Relaxed structures: Ca3Mn on amorphous HfSiO4

The learned potential PET-MAD made the oxide and the electrode by melting and quenching. DFT then relaxed the atoms toward forces of 0.1 eV/Å.

A periodic stack of oxide and electrode (Ca26Hf19Mn8O76Si19), relaxed in r2SCAN:
148
Lattice="10.5 0 0 0 10.5 0 0 0 25.9054" pbc="T T T"
O 7.565 7.127 0.332
O 2.392 8.678 0.405
O 1.328 0.62 0.454
Si 10.351 1.333 0.548
O 6.898 2.082 0.452
O 5.572 8.992 0.622
Hf 9.661 7.964 0.803
O 10.468 6.187 0.999
O 4.316 6.366 1.068
Si 6.788 8.209 1.333
Hf 5.695 0.722 1.467
O 6.143 4.581 1.561
O 8.05 9.196 1.571
O 3.459 3.91 1.825
O 3.843 0.109 2.002
O 9.811 1.429 2.049
Si 4.611 5.05 1.971
O 8.957 4.213 2.1
Hf 2.053 9.661 2.143
O 0.024 9.168 2.165
Hf 7.318 3.123 2.325
Si 9.868 5.503 2.338
Hf 3.508 2.102 2.652
O 8.863 6.789 2.702
O 6.426 7.588 2.794
O 5.447 2.307 2.889
O 7.325 0.938 3.009
Hf 9.025 10.373 3.124
O 2.536 8.265 3.412
O 0.436 5.446 3.503
O 4.664 5.425 3.552
O 1.867 0.631 3.679
Si 7.734 7.334 3.744
O 8.322 8.704 4.332
O 7.248 3.616 4.487
O 3.983 1.407 4.747
O 9.66 0.339 4.946
O 7.548 6.254 4.914
Ca 6.169 1.578 5.047
Si 2.608 8.034 5.005
Si 2.665 0.571 5.122
O 0.437 3.234 5.093
Si 4.205 5.59 5.083
Hf 0.947 5.13 5.355
O 3.934 7.167 5.399
O 2.887 4.77 5.464
Si 7.03 4.838 5.533
O 1.245 7.355 5.572
O 2.864 9.525 5.679
O 5.463 5.038 5.967
Hf 10.441 1.715 6.113
Ca 9.713 8.598 6.159
O 1.853 1.159 6.409
O 10.209 5.266 6.897
O 7.682 4.63 7.01
O 9.375 2.74 7.454
Si 9.193 4.395 7.865
Ca 2.109 10.158 8.243
Ca 5.763 9.225 8.552
Ca 8.522 1.298 9.013
Ca 6.495 5.21 8.972
Ca 9.34 8.113 10.073
Ca 3.615 2.603 10.269
Mn 5.702 0.67 10.724
Ca 2.848 6.985 10.681
Mn 4.03 10.207 10.937
Ca 9.865 4.329 11.116
Ca 1.213 0.126 11.799
Ca 6.055 8.46 12.09
Ca 8.254 0.842 12.61
Ca 5.961 4.467 12.717
Mn 5.424 1.514 12.754
Mn 3.949 0.405 13.094
Ca 2.701 3.382 13.702
Ca 9.456 7.235 13.965
Ca 2.87 8.316 14.257
Mn 5.213 2.033 14.926
Mn 3.561 0.789 15.327
Ca 7.873 3.199 15.414
Ca 0.596 0.82 15.456
Ca 6.474 9.839 15.475
Ca 5.765 6.394 15.926
Mn 4.523 3.671 16.128
Mn 2.953 2.438 16.441
O 7.01 8.022 16.865
Ca 2.107 5.27 16.983
Ca 5.241 1.69 18
Ca 2.914 9.387 18.023
Si 6.993 7.99 18.459
Ca 8.533 4.713 18.826
O 5.683 7.11 18.937
O 7.131 9.484 19.049
Ca 1.33 2.18 19.081
O 8.282 7.132 19.166
O 2.577 5.789 19.338
O 4.522 10.419 19.379
Hf 4.725 5.478 19.471
O 0.048 8.678 19.646
O 6.43 4.418 19.933
O 10.396 5.991 19.861
Si 9.631 7.444 20.032
O 6.001 1.812 20.117
O 8.479 2.908 20.255
O 2.231 9.965 20.332
Si 1.405 5.464 20.426
Si 3.543 0.369 20.577
Si 6.871 3.033 20.683
O 1.258 3.871 20.662
Hf 6.516 10.303 20.711
O 3.051 1.891 20.808
O 0.422 1.28 21.08
O 4.435 5.496 21.446
Hf 0.43 9.724 21.37
O 9.364 7.809 21.669
Hf 8.991 1.601 21.763
O 6.773 8.635 21.835
O 4.519 0.004 21.914
O 1.543 6.178 21.851
Hf 1.717 2.609 22.247
O 6.938 2.992 22.306
Si 7.996 8.036 22.643
O 1.466 8.687 22.836
O 10.281 2.954 23.082
O 2.822 3.819 23.295
Hf 4.106 5.283 23.325
O 7.855 6.552 23.282
O 2.539 0.934 23.415
O 10.476 0.106 23.459
Si 4.064 0.316 23.47
Hf 1.013 6.804 23.648
O 8.133 1.17 23.698
O 8.334 8.996 23.941
O 5.182 1.184 24.205
Si 9.039 10.426 24.183
Hf 6.657 2.524 24.315
O 5.616 4.277 24.333
O 0.032 5.215 24.343
O 5.364 6.798 24.348
O 3.737 9.464 24.307
O 2.819 6.554 24.376
Si 9.875 3.76 24.454
Hf 1.618 9.77 24.599
O 8.243 4.001 24.667
Hf 7.005 5.752 24.822
O 0.175 8.215 25.008
Hf 4.062 7.752 25.615
O 9.379 0.168 25.746
O 10.329 2.748 25.664

A periodic stack of oxide and electrode (Ca26Hf19Mn8O76Si19), relaxed in r2SCAN:
148
Lattice="10.5 0 0 0 10.5 0 0 0 26.5213" pbc="T T T"
O 1.238 3.575 0.096
O 3.438 4.961 0.336
O 1.838 7.518 0.28
O 4.982 0.206 0.407
O 9.31 0.831 0.376
O 3.59 2.291 0.602
Si 2.642 3.666 0.85
Hf 9.018 7.333 0.943
O 7.265 8.112 0.85
Hf 5.48 8.77 0.932
Hf 1.197 9.186 1.185
O 9.921 5.479 1.315
Si 9.699 1.296 1.883
Hf 4.885 1.519 2.048
O 9.774 2.902 1.955
O 4.411 7.725 2.243
O 0.552 0.476 2.31
O 5.929 3.135 2.343
O 7.554 5.453 2.354
O 2.539 3.597 2.474
O 6.173 10.35 2.514
O 10.093 8.21 2.562
O 8.546 0.892 2.94
Hf 9.447 4.527 3.013
O 2.433 9.227 3.001
Si 6.628 4.386 3.154
Si 3.602 8.182 3.546
Si 7.402 10.475 3.593
O 3.814 1.047 3.656
Si 1.892 3.625 3.966
O 7.857 3.708 4.03
O 0.647 4.649 4.013
O 8.076 9.072 4.033
O 5.477 5.007 4.137
Si 9.61 8.458 4.136
Hf 1.62 0.283 4.213
O 1.297 2.181 4.408
O 2.783 7.11 4.46
O 4.681 8.902 4.542
O 6.701 0.742 4.871
O 9.566 7.045 4.91
O 0.08 9.593 4.855
O 3.132 3.965 4.956
Hf 4.773 0.166 5.306
Si 4.578 4.522 5.415
O 2.747 10.47 5.92
Ca 7.608 2.784 6.005
Si 2.784 6.82 6.067
O 4.156 5.876 6.306
O 5.426 3.533 6.351
O 1.438 6.178 6.669
O 9.043 4.45 6.754
Hf 9.762 6.232 6.808
O 3.223 8.099 6.968
O 4.876 10.002 7.231
Ca 5.66 7.498 7.476
Si 3.137 9.721 7.533
Ca 9.891 9.97 7.538
Ca 5.437 3.864 8.674
Ca 9.294 3.475 8.758
Ca 1.937 5.373 8.832
Mn 8.647 7.725 8.887
Ca 6.516 0.018 8.996
Mn 7.399 6.381 9.866
Ca 2.757 1.353 10.047
Mn 9.633 6.104 9.979
Ca 1.089 8.492 10.587
Mn 8.515 8.805 10.66
Ca 4.671 6.999 11.308
Ca 9.545 1.049 11.456
Mn 9.529 6.839 11.843
Mn 7.539 7.314 11.755
Ca 7.475 4.228 11.864
Ca 0.874 4.398 12.226
Ca 5.997 0.01 12.553
Ca 9.234 8.995 13.847
Ca 2.344 0.777 14.147
Ca 1.974 7.318 14.369
Ca 4.627 4.415 14.562
Ca 8.41 5.662 14.99
Ca 8.121 2.008 15.506
Ca 5.823 8.241 15.673
Ca 1.037 3.905 16.21
Mn 6.363 5.236 17.285
Ca 5.09 2.448 17.603
Ca 10.394 7.356 17.742
Mn 7.806 4.41 17.927
Ca 3.739 6.2 18.188
O 1.05 8.712 19.069
O 0.688 1.031 19.326
Ca 7.059 7.203 19.677
O 4.912 2.79 19.874
O 8.278 5.161 19.887
Si 0.771 10.036 19.943
O 10.413 3.557 20.048
O 0.064 6.35 19.961
Hf 6.438 4.126 20.208
O 3.101 6.953 20.245
Si 0.776 2.243 20.44
O 2.33 2.694 20.423
Si 9.782 5.015 20.474
O 9.84 9.632 20.662
O 5.55 5.82 20.902
Si 3.817 2.445 21.005
Hf 1.365 7.624 21.037
O 1.924 9.75 21.108
O 4.018 0.953 21.53
O 0.31 1.457 21.806
O 7.799 7.951 21.925
O 7.213 3.624 22.004
O 1.808 5.765 22
Hf 3.932 6.37 21.987
O 9.806 5.046 22.122
O 4.021 3.589 22.19
O 5.192 8.163 22.447
Hf 9.095 9.462 22.435
O 7.467 0.216 22.539
Hf 3.613 9.788 22.523
O 2.78 7.959 22.619
Si 0.755 4.941 22.886
O 0.079 8.074 22.919
O 1.281 3.455 22.975
Si 6.655 7.77 23.085
Hf 1.006 1.652 23.648
O 6.589 6.277 23.67
Si 3.962 3.704 23.838
Hf 7.067 4.352 23.791
Si 6.719 0.007 23.947
O 2.413 0.118 23.876
O 3.66 5.33 23.966
O 5.082 0.148 24.053
O 9.888 0.041 24.172
O 7.077 8.894 24.229
O 5.438 3.459 24.437
O 0.582 5.442 24.418
O 3.023 2.519 24.484
O 10.077 2.339 24.944
Hf 0.488 7.614 24.883
O 7.529 0.924 25.047
Si 9.146 1.021 25.297
O 8.271 4.053 25.286
Hf 3.609 0.809 25.558
O 9.418 6.532 25.673
Hf 3.271 6.587 25.72
O 4.588 8.033 25.866
Hf 10.043 4.509 25.993
O 10.124 8.774 26.502
O 2.168 10.395 26.508

A periodic stack of oxide and electrode (Ca26Hf19Mn8O76Si19), relaxed in r2SCAN:
148
Lattice="10.5 0 0 0 10.5 0 0 0 26.1303" pbc="T T T"
O 5.735 2.574 0.057
O 5.448 9.713 0.097
Hf 7.684 2.214 0.266
O 3.102 5.695 0.404
Hf 9.994 6.952 0.528
Hf 0.76 2.404 0.551
O 0.974 8.212 0.902
Si 1.979 9.452 0.922
O 7.803 0.045 0.967
O 5.243 7.443 1.446
O 9.508 2.236 1.458
O 8.564 7.894 1.459
Si 4.944 9.037 1.51
O 1.156 0.188 1.732
O 3.352 9.182 1.774
O 2.036 2.928 1.984
O 0.004 5.688 1.987
Hf 4.059 6.035 2.018
O 7.311 3.288 2.146
O 4.587 3.978 2.276
Hf 7.947 9.231 2.726
O 5.862 9.628 2.708
Si 3.381 2.837 2.818
O 4.186 1.464 2.894
Si 6.092 3.895 3.018
Si 0.582 0.081 3.314
O 6.216 5.508 3.371
O 2.925 6.609 3.497
O 9.86 9.506 3.463
Hf 8.704 2.281 3.609
Si 10.306 5.555 3.57
O 7.597 0.656 3.763
O 0.002 1.469 3.853
O 8.735 5.38 3.883
O 3.071 3.529 4.249
O 0.509 4.233 4.231
O 1.819 10.128 4.249
Hf 5.461 0.751 4.288
O 6.044 2.946 4.3
O 7.66 7.747 4.259
Si 7.39 6.138 4.443
O 0.438 6.849 4.413
Si 2.052 6.783 4.847
O 4.441 9.584 4.949
Si 1.829 3.971 5.193
O 8.516 2.878 5.447
Si 2.877 9.66 5.386
O 2.379 8.108 5.703
Ca 9.561 8.601 5.669
O 2.193 5.463 5.773
O 7.063 5.582 5.918
O 5.711 1.265 6.306
O 1.71 2.859 6.349
Hf 6.707 3.305 6.476
Hf 3.678 1.967 6.747
O 4.699 3.692 6.835
O 2.915 10.485 6.777
Ca 9.886 2.151 7.165
Ca 5.096 9.432 7.403
Mn 6.625 1.176 8.11
Ca 7.503 6.384 8.14
Mn 8.139 10.356 8.274
Ca 4.6 4.182 9.01
Mn 7.493 2.747 9.099
Ca 10.147 9.046 9.861
Mn 7.142 9.196 9.877
Mn 7.995 0.858 10.181
Ca 10.222 5.126 10.217
Ca 5.015 1.077 10.606
Mn 7.715 7.731 10.927
Ca 4.788 7.609 11.169
Ca 7.04 4.2 11.874
Ca 10.451 1.771 12.108
Ca 2.675 4.644 13.028
Ca 7.297 9.985 13.012
Ca 9.982 7.337 13.629
Ca 2.98 9.945 14.083
Mn 1.923 2.21 15.002
Ca 6.016 6.612 15.08
Ca 5.168 2.6 15.198
Ca 9.387 3.887 15.306
Ca 10.077 0.291 15.823
Mn 2.484 1.395 16.433
Ca 2.458 4.597 16.992
Ca 5.831 9.931 17.066
Ca 2.066 8.467 17.558
Ca 9.078 7.294 17.924
O 0.209 8.693 18.806
Ca 0.478 2.435 19.01
Si 1.213 6.066 19.379
O 1.566 4.404 19.498
Ca 5.511 6.14 19.467
Ca 6.904 2.497 19.6
O 10.019 6.016 19.642
O 7.533 7.263 20.019
O 6.021 9.621 19.951
O 8.665 9.671 20.057
Si 10.279 9.355 20.199
O 3.197 10.201 20.274
O 0.625 0.284 20.354
O 9.261 3.236 20.462
O 6.843 4.621 20.561
Si 7.396 8.796 20.578
O 2.172 2.26 20.73
O 4.431 7.832 20.848
Si 4.582 9.452 20.781
Si 2.085 0.684 21.011
Hf 8.707 5.363 21.01
O 1.844 6.396 20.966
O 5.478 2.272 21.366
Hf 2.112 4.263 21.527
O 4.058 4.869 21.468
O 0 8.501 21.547
O 7.903 1.372 21.761
Si 8.955 2.559 21.922
O 7.215 8.805 22.181
O 4.733 10.147 22.231
O 0.144 5.028 22.289
Hf 5.794 3.97 22.41
Hf 3.985 6.801 22.553
O 1.991 0.522 22.686
O 10.262 1.996 22.652
O 8.251 3.891 22.666
O 8.722 6.507 22.718
Hf 0.734 7.054 22.706
Hf 6.213 1.077 22.853
O 5.88 6.021 22.929
O 2.479 8.25 23.001
O 1.976 3.12 23.306
O 2.451 5.699 23.352
Si 1.127 1.744 23.484
Hf 7.128 7.422 23.643
O 4.902 8.089 23.939
Hf 3.6 9.639 23.982
O 4.498 3.939 24.166
Hf 9.47 4.853 24.235
O 4.494 1.072 24.252
O 0.153 6.683 24.658
O 7.203 0.742 24.771
O 0.752 1.348 24.983
Si 4.593 2.513 25.048
Hf 2.572 4.526 25.008
O 7.625 8.646 25.112
O 8.617 3.353 25.21
O 0.64 4.132 25.578
O 2.484 9.833 25.587
O 3.107 2.723 25.776
Si 7.03 9.962 25.773

A periodic stack of oxide and electrode (Ca26Hf19Mn8O76Si19), relaxed in r2SCAN:
148
Lattice="10.5 0 0 0 10.5 0 0 0 25.2543" pbc="T T T"
Si 10.038 1.948 0.131
Hf 3.976 1.994 0.147
O 8.431 1.953 0.208
O 0.064 0.419 0.364
O 8.773 6.528 0.366
O 3.018 10.42 0.356
O 5.832 2.257 0.712
O 0.974 5.155 0.903
Hf 0.007 6.84 1.114
O 9.237 8.846 1.141
Si 7.318 2.622 1.183
O 7.616 4.187 1.289
O 6.119 7.306 1.441
O 0.039 2.7 1.497
Si 10.325 9.929 1.604
O 1.177 8.93 1.666
Si 2.708 9.638 1.778
O 3.184 2.2 1.867
O 3.137 5.69 1.928
Hf 1.865 3.615 2.143
Hf 7.662 5.991 2.101
O 3.773 8.497 2.055
O 7.668 1.909 2.702
O 9.568 6.351 2.849
O 10.111 0.173 3.034
O 6.052 10.278 3.047
O 2.624 0.03 3.123
Hf 5.306 8.403 3.29
Hf 9.85 2.499 3.509
Si 3.188 5.847 3.541
O 0.324 4.235 3.642
O 6.936 4.997 3.665
O 7.227 7.648 3.707
Si 6.754 1.009 3.813
O 2.955 4.253 3.88
O 1.844 6.599 4.179
O 4.408 6.699 4.151
Si 3.077 10.421 4.692
O 7.936 0.328 4.814
O 5.897 1.935 4.774
Hf 0.091 5.868 4.849
O 9.666 8.19 4.807
O 4.261 9.317 4.865
O 8.653 3.505 5.029
Si 8.147 7.663 5.014
Si 7.492 4.631 5.098
Hf 10.413 10.126 5.079
O 0.177 1.675 5.191
Hf 1.906 3.017 5.219
O 3.226 1.363 5.385
O 1.787 9.655 5.421
O 8.409 6.09 5.551
Ca 2.945 7.655 6.075
O 0.646 4.392 6.159
O 6.346 4.41 6.19
O 7.428 8.584 6.17
O 3.391 3.814 6.377
Si 7.797 10.226 6.369
Hf 5.041 2.802 6.467
O 9.363 10.34 6.77
Ca 9.574 2.767 7.116
O 6.701 0.267 7.357
Ca 2.184 4.622 8.103
Ca 5.818 8.665 8.115
Mn 6.463 4.323 8.226
Ca 9.027 6.361 8.293
Ca 2.671 0.93 9.034
Ca 6.541 1.543 9.292
Mn 4.761 6.167 9.357
Mn 4.868 4.037 9.456
Mn 7.779 4.333 9.811
Mn 6.637 6.458 10.253
Ca 1.698 7.463 10.318
Ca 10.321 2.735 10.765
Mn 6.244 4.177 11.129
Ca 8.393 8.96 11.103
Mn 4.015 5.855 11.222
Ca 4.694 8.895 11.561
Ca 3.581 3.116 12.2
Mn 5.813 6.136 12.156
Ca 8.8 5.657 12.318
Ca 7.368 1.71 12.881
Ca 0.748 10.372 13.396
Ca 3.09 6.633 14.044
Ca 6.641 8.181 14.745
Ca 6.191 4.483 14.822
Ca 0.102 3.498 14.911
Ca 4.059 0.824 15.175
Ca 10.35 7.432 15.795
Ca 7.757 0.967 16.613
Ca 3.085 4.557 17.657
Ca 1.04 1.553 17.958
O 10.172 7.871 18.005
Ca 3.747 8.593 17.983
Ca 8.257 4.803 18.237
Si 1.325 7.034 18.514
O 8.011 9.517 18.596
O 6.414 1.067 18.752
O 4.459 3.03 18.875
Si 9.557 9.044 18.95
O 10.474 10.388 18.989
O 1.715 3.329 19.205
O 1.952 8.373 19.445
Si 6.83 10.164 19.539
Si 5.779 2.4 19.551
O 5.545 9.106 19.648
O 6.952 3.495 19.899
O 2.395 0.724 19.972
O 9.342 5.59 20.027
Hf 0.701 4.832 20.288
Hf 3.095 2.514 20.52
O 9.77 8.578 20.494
Hf 1.107 9.858 20.663
O 2.881 4.778 20.826
O 4.42 7.023 20.899
O 7.285 0.03 21.016
O 5.125 1.88 20.981
Si 5.566 8.175 21.059
O 7.04 7.577 21.162
O 0.081 3.349 21.533
Hf 8.915 6.906 21.584
Si 3.899 5.683 21.679
Hf 6.933 4.027 21.912
O 0.611 6.406 21.876
O 0.374 0.661 22.014
O 5.136 4.804 22.172
O 5.043 9.21 22.238
O 2.332 2.325 22.364
Si 0.7 2.187 22.478
O 8.186 5.313 22.511
O 2.022 8.717 22.535
Hf 6.37 0.644 22.7
Si 1.549 7.168 22.936
O 7.077 2.438 22.97
O 2.977 6.229 22.975
O 9.419 8.034 23.197
O 4.539 0.771 23.729
Hf 3.606 9.508 23.697
O 0.189 2.454 24.022
O 7.343 10.131 24.035
O 6.622 7.369 24.126
O 1.32 7.084 24.55
Hf 8.197 8.45 24.58
O 4.216 8.053 24.786
O 2.934 3.618 24.919
Hf 2.852 5.543 25.14
O 4.844 5.595 25.109
Si 5.471 7.057 25.177

A periodic stack of oxide and electrode (Ca26Hf19Mn8O76Si19), relaxed in r2SCAN:
148
Lattice="10.5 0 0 0 10.5 0 0 0 25.9819" pbc="T T T"
O 1.212 5.273 0.045
Hf 3.16 5.89 0.07
O 3.452 10.419 0.11
O 9.696 7.105 0.165
Hf 7.729 5.33 0.32
O 1.112 9.308 0.284
O 3.989 7.7 0.644
O 9.602 2.019 0.712
O 6.423 3.926 0.68
Si 5.115 3.081 1.08
O 3.729 4.02 1.364
O 8.821 9.884 1.37
O 6.806 6.597 1.607
Hf 7.317 8.498 1.707
Hf 0.287 6.113 1.811
Si 1.392 9.415 1.895
O 9.007 5.172 2.025
O 5.594 9.303 1.972
O 2.535 6.047 2.104
Si 4.239 8.405 2.183
O 5.241 2.16 2.398
O 0.501 8.136 2.405
O 2.901 9.27 2.415
Hf 9.399 1.106 2.452
O 0.86 0.284 2.595
O 1.128 4.076 2.574
Si 2.696 4.503 2.604
O 7.683 1.804 3.264
O 8.218 7.787 3.38
O 6.305 4.204 3.472
O 4.494 7.526 3.497
Si 6.287 2.597 3.58
Hf 7.377 5.829 3.79
O 0.224 6.177 3.869
O 10.244 2.196 4.037
O 3.339 4.139 4.034
O 9.405 10.157 4.207
Hf 10.387 4.213 4.323
Hf 10.035 8.157 4.396
Hf 0.807 0.507 4.887
O 8.607 4.72 4.869
O 5.894 2.076 5.067
O 1.293 9.047 5.145
O 6.411 6.664 5.315
O 2.574 1.225 5.471
Ca 8.085 0.909 5.558
Si 2.908 4.471 5.583
Hf 4.548 7.5 5.58
O 4.839 10.03 5.73
O 1.299 4.137 5.781
O 3.141 6.038 5.852
O 9.661 7.474 6.138
Mn 2.915 9.707 6.203
Hf 4.388 1.512 6.334
O 10.339 0.932 6.624
O 3.701 3.535 6.658
O 7.311 9.785 6.913
Ca 1.3 7.321 7.039
Ca 7.675 7.463 7.12
Si 5.665 9.673 7.253
Ca 1.367 2.562 7.571
O 5.596 0.866 7.854
Mn 2.456 9.739 8.089
Si 0.299 10.453 8.217
Mn 4.5 8.123 8.264
Ca 4.533 5.208 8.59
Ca 7.75 0.333 9.039
Mn 5.898 7.793 9.65
Mn 2.771 8.104 9.665
Ca 4.368 0.297 9.959
Ca 8.334 4.979 10.226
Ca 10.285 8.486 10.52
Mn 4.295 7.502 10.828
Ca 0.412 1.6 10.942
Ca 1.937 5.402 11.076
Ca 6.744 8.799 12.404
Ca 5.433 5.368 12.735
Ca 7.428 2.256 12.906
Ca 2.7 8.833 12.949
Ca 3.006 2.125 13.77
Ca 9.796 5.064 14.012
Ca 10.354 0.109 14.587
Ca 4.617 7.397 15.595
Ca 5.63 0.496 15.656
Mn 6.843 5.04 15.704
Mn 3.007 10.052 15.807
Ca 8.085 7.59 16.072
Ca 4.551 4.037 16.741
Ca 8.425 2.964 16.855
Ca 1.244 8.171 17.011
Ca 1.938 1.485 17.354
O 8.467 6.972 18.191
Hf 6.923 5.474 18.378
O 10.349 8.761 18.823
Ca 4.477 9.402 18.805
O 4.928 4.923 18.872
O 8.109 3.872 18.962
Si 9.289 7.643 19.393
O 1.578 0.838 19.641
Hf 10.257 0.028 19.856
O 9.142 1.638 19.959
O 3.431 2.675 20.165
Si 8.759 3.192 20.287
O 6.94 6.421 20.348
O 10.1 6.574 20.267
Hf 3.733 4.627 20.384
O 1.896 5.315 20.373
O 8.35 8.606 20.355
Si 2.736 1.322 20.697
O 10.118 3.977 20.708
O 3.86 0.14 20.838
O 5.723 8.765 20.784
Si 0.397 5.376 20.998
Si 7.046 7.832 21.052
O 7.688 3.229 21.511
O 0.065 9.879 21.658
O 4.669 5.367 21.976
O 6.522 0.941 22.133
O 2.009 1.508 22.126
Hf 5.187 10.082 22.245
O 0.431 5.678 22.59
Si 6.929 2.422 22.688
O 7.296 8.006 22.692
O 3.007 3.754 22.845
O 5.594 3.217 23.148
Si 4.484 4.395 23.249
Si 0.423 9.602 23.191
Si 1.985 2.587 23.321
O 2.012 9.495 23.449
O 0.486 3.048 23.569
O 4.288 0.415 23.808
O 10.276 8.188 23.829
O 7.88 2.229 23.973
O 5.155 8.47 23.954
O 10.128 0.124 24.241
Si 6.694 7.83 24.212
Hf 0.258 6.215 24.455
O 4.321 5.003 24.724
O 2.252 7.075 24.688
O 2.467 2.021 24.759
Hf 9.554 2.647 24.837
O 6.859 6.335 24.758
Hf 3.265 8.888 24.855
O 9.257 4.644 25.034
Si 3.78 1.166 25.153
O 7.517 8.728 25.363
Hf 9.646 9.172 25.621
O 4.851 2.153 25.788

A periodic stack of oxide and electrode (Ca26Hf19Mn8O76Si19), relaxed in r2SCAN:
148
Lattice="10.5 0 0 0 10.5 0 0 0 25.8035" pbc="T T T"
Si 5.725 6.847 0.133
Si 6.138 3.834 0.283
O 2.421 8.351 0.279
Si 2.313 9.979 0.374
O 10.027 6.497 0.701
O 6.761 7.92 0.67
O 6.352 0.21 0.902
Si 2.874 6.887 0.868
O 3.611 0.108 1.09
Si 9.864 0.082 1.111
O 4.466 6.858 1.201
O 2.439 3.471 1.296
O 1.032 10.451 1.338
O 9.787 3.905 1.531
O 9.154 9.261 1.62
O 6.695 3.452 1.728
Si 5.025 0.238 1.89
O 1.952 6.463 2.116
O 9.632 1.297 2.229
Hf 7.332 8.931 2.307
Hf 10.364 5.546 2.468
Hf 8.398 3.102 2.609
O 5.094 1.524 2.828
O 5.233 9.387 2.81
Si 2.607 3.575 2.895
Hf 0.824 1.071 3.464
O 2.594 2.054 3.513
O 1.288 4.342 3.469
O 3.812 4.425 3.517
O 7.463 7.468 3.602
O 8.804 4.705 3.748
O 7.586 10.389 3.716
Hf 2.585 6.159 4.152
O 0.377 6.627 4.247
O 2.671 8.166 4.39
O 0.803 9.986 4.394
O 4.654 6.582 4.514
O 8.078 2.322 4.561
Hf 4.507 1.697 4.733
Hf 4.599 8.552 4.679
Si 7.61 0.793 5.021
O 3.58 0.015 5.15
O 0.269 2.051 5.094
Si 7.466 7.392 5.224
Hf 5.109 4.877 5.625
O 6.152 0.897 5.772
Hf 8.325 4.072 5.776
O 7.062 5.894 5.793
Si 10.324 6.822 5.776
O 8.948 7.694 5.796
O 6.383 8.464 5.802
O 2.628 5.421 5.955
Hf 1.95 9.401 5.98
O 8.787 0.357 6.068
O 4.107 3.087 6.074
O 9.967 5.322 6.345
Si 10.066 1.306 6.414
Ca 1.35 3.77 6.623
O 0.946 7.699 6.587
O 0.774 0.461 7.111
O 9.496 2.677 7.129
Ca 5.488 9.567 7.636
Ca 2.922 6.788 7.735
Ca 5.556 2.623 7.893
Ca 6.813 5.928 8.444
Ca 1.86 0.292 9.191
Ca 9.011 3.095 9.441
Ca 3.644 4.294 10.489
Ca 0.235 6.304 10.552
Ca 8.535 9.896 10.949
Ca 4.824 7.814 10.994
Mn 6.671 3.872 11.106
Ca 5.337 1.155 11.44
Mn 7.52 5.78 11.535
Mn 7.881 2.71 12.332
Ca 0.66 2.451 12.381
Mn 8.861 4.562 12.501
Mn 5.446 3.827 12.889
Mn 5.856 5.727 13.013
Ca 1.91 9.433 13.023
Ca 9.314 7.349 13.544
Ca 2.652 5.542 13.783
Mn 7.65 5.207 14.191
Mn 7.104 3.304 14.297
Ca 5.813 8.411 14.387
Ca 8.452 0.57 14.678
Ca 4.221 1.819 14.875
Ca 9.837 3.978 15.655
Ca 5.433 5.088 15.986
Ca 8.57 7.204 17.039
Ca 2.461 3.495 18.072
Ca 6.697 2.436 18.301
Si 6.611 5.378 18.61
O 7.98 4.306 18.942
O 8.914 7.946 19.131
O 9.585 1.795 19.546
O 2.057 1.798 19.682
Hf 9.721 4.014 19.781
Ca 6.728 8.39 19.863
Ca 0.749 0.019 20.008
O 6.292 6.197 20.104
O 3.304 4.012 20.324
O 7.323 0.725 20.508
Si 9.53 7.394 20.503
O 5.687 2.689 20.571
O 9.647 5.795 20.678
O 0.521 8.029 20.832
Si 8.792 1.405 20.893
Si 2.367 2.808 20.89
Hf 5.158 4.721 20.909
O 0.939 3.591 21.324
Si 6.039 1.351 21.378
O 4.891 0.236 21.507
O 8.653 2.901 21.565
O 8.47 8.096 21.598
O 9.626 0.33 21.752
O 4.152 6.168 22.062
O 2.902 2.063 22.236
O 1.563 10.065 22.231
O 6.053 8.069 22.296
O 6.403 4.597 22.518
Hf 1.474 7.92 22.574
O 6.712 1.703 22.85
Hf 3.423 0.24 22.909
Si 4.697 7.387 22.939
O 3.464 8.502 22.885
Si 7.561 8.252 22.952
Hf 7.757 3.561 23.266
Hf 0.694 3.909 23.306
O 0.936 6.114 23.342
Hf 0.036 0.213 23.618
O 10.371 2.158 23.618
O 7.607 9.709 23.66
O 9.368 4.678 23.94
O 0.057 8.5 23.859
O 7.997 7.127 23.997
O 4.817 0.312 24.334
O 2.2 3.502 24.473
O 5.047 7.172 24.495
Hf 9.801 6.633 24.605
O 1.983 0.082 24.697
Hf 6.641 0.622 24.693
O 6.97 2.807 25.067
O 9.472 0.4 25.397
O 2.73 5.687 25.583
O 4.573 3.632 25.73
Si 3.012 4.082 25.712
O 6.459 5.39 25.789
